Relaxed structures: P213 OsSi(100) on Fm-3m CaO(100)

1 cell of OsSi(100) on 2 of CaO(100), with [001] along [001]; the film is strained by +1.0% and +1.0% in the plane and −1.2% along its normal. The learned potential PET-MAD placed the film on the substrate, for up to three pairs of terminations. DFT then relaxed up to 6 Å on each side of the interface, with the rest of the substrate held and the rest of the film rigid, and the same atoms of each slab alone.

The interface (16 Ca, 16 O, 20 Os and 20 Si atoms), relaxed in r2SCAN+rVV10:
72
Lattice="3.3892 3.3892 0 -3.3892 3.3892 0 0 0 53.76" pbc="T T F"
O -0.001 3.386 6.634
Ca -1.694 5.081 6.603
Ca 1.695 5.081 6.603
O -0.001 6.775 6.634
O 1.694 1.694 8.979
Ca -3.388 3.388 8.969
Ca 0.001 3.388 8.969
O 1.694 5.084 8.979
O 0 0 11.361
Ca -1.695 1.695 11.361
Ca 1.695 1.695 11.361
O 0 3.389 11.361
Ca 0 0 13.757
O -1.695 1.695 13.757
O 1.695 1.695 13.757
Ca 0 3.389 13.757
O 0 0 16.154
Ca -1.695 1.695 16.154
Ca 1.695 1.695 16.154
O 0 3.389 16.154
Ca 0 0 18.55
O -1.695 1.695 18.55
O 1.695 1.695 18.55
Ca 0 3.389 18.55
O -3.38 3.394 20.92
O -0.014 3.365 20.944
Ca -1.68 5.09 20.939
Ca 1.68 5.064 20.928
O -1.622 5.128 23.249
Ca -3.332 3.44 23.28
Ca -0.05 3.327 23.378
O 1.648 5.032 23.388
Si 1.388 4.747 25.308
Os 2.238 2.247 25.518
Si -2.721 3.782 26.243
Os -0.403 2.937 26.433
Os 2.07 3.943 27.7
Si -0.369 4.994 27.736
Si 0.173 2.224 28.627
Os -2.119 3.077 28.775
Os 2.153 2.189 29.951
Si 1.297 4.484 30.092
Si -2.652 3.899 30.943
Os -0.376 3.067 31.111
Os 2.164 3.918 32.272
Si -0.396 5.031 32.443
Si 0.177 2.219 33.287
Os -2.099 3.048 33.455
Os 2.14 2.196 34.618
Si 1.308 4.473 34.787
Si -2.652 3.899 35.631
Os -0.376 3.067 35.8
Os 2.164 3.918 36.961
Si -0.396 5.031 37.132
Si 0.177 2.219 37.975
Os -2.099 3.048 38.144
Os 2.14 2.196 39.306
Si 1.308 4.473 39.475
Si -2.652 3.899 40.319
Os -0.376 3.067 40.488
Os 2.164 3.918 41.649
Si -0.396 5.031 41.82
Si 0.177 2.219 42.663
Os -2.114 3.06 42.815
Os 2.159 2.192 43.986
Si 1.342 4.482 44.15
Os -0.333 3.028 45.043
Si -2.707 3.918 44.99
Os 2.023 3.901 46.351
Si -0.414 5.027 46.589
Si 0.329 2.139 47.221
Os -2.027 3.269 47.184

The strained slab of P213 OsSi(100) alone (20 Os and 20 Si atoms), relaxed in r2SCAN+rVV10:
40
Lattice="3.3892 3.3892 0 -3.3892 3.3892 0 0 0 35.84" pbc="T T F"
Si 1.24 4.443 7.023
Os -1.004 5.544 7.082
Si -2.712 3.84 7.631
Os -0.45 2.86 7.947
Os 2.11 3.867 9.245
Si -0.374 4.905 9.276
Si 0.171 2.167 10.143
Os -2.125 2.971 10.313
Os -1.248 5.482 11.479
Si 1.289 4.388 11.631
Si -2.661 3.804 12.478
Os -0.385 2.973 12.647
Os 2.155 3.823 13.808
Si -0.405 4.936 13.979
Si 0.168 2.125 14.822
Os -2.108 2.954 14.991
Os -1.258 5.491 16.154
Si 1.3 4.378 16.323
Si -2.661 3.804 17.166
Os -0.385 2.973 17.335
Os 2.155 3.823 18.496
Si -0.405 4.936 18.667
Si 0.168 2.125 19.511
Os -2.108 2.954 19.679
Os -1.258 5.491 20.842
Si 1.3 4.378 21.011
Si -2.661 3.804 21.855
Os -0.385 2.973 22.023
Os 2.155 3.823 23.184
Si -0.405 4.936 23.355
Si 0.168 2.125 24.199
Os -2.123 2.966 24.351
Os -1.239 5.487 25.522
Si 1.333 4.388 25.686
Si -2.716 3.823 26.525
Os -0.342 2.933 26.579
Os 2.014 3.806 27.887
Si -0.422 4.933 28.124
Os -2.036 3.175 28.719
Si 0.32 2.044 28.757
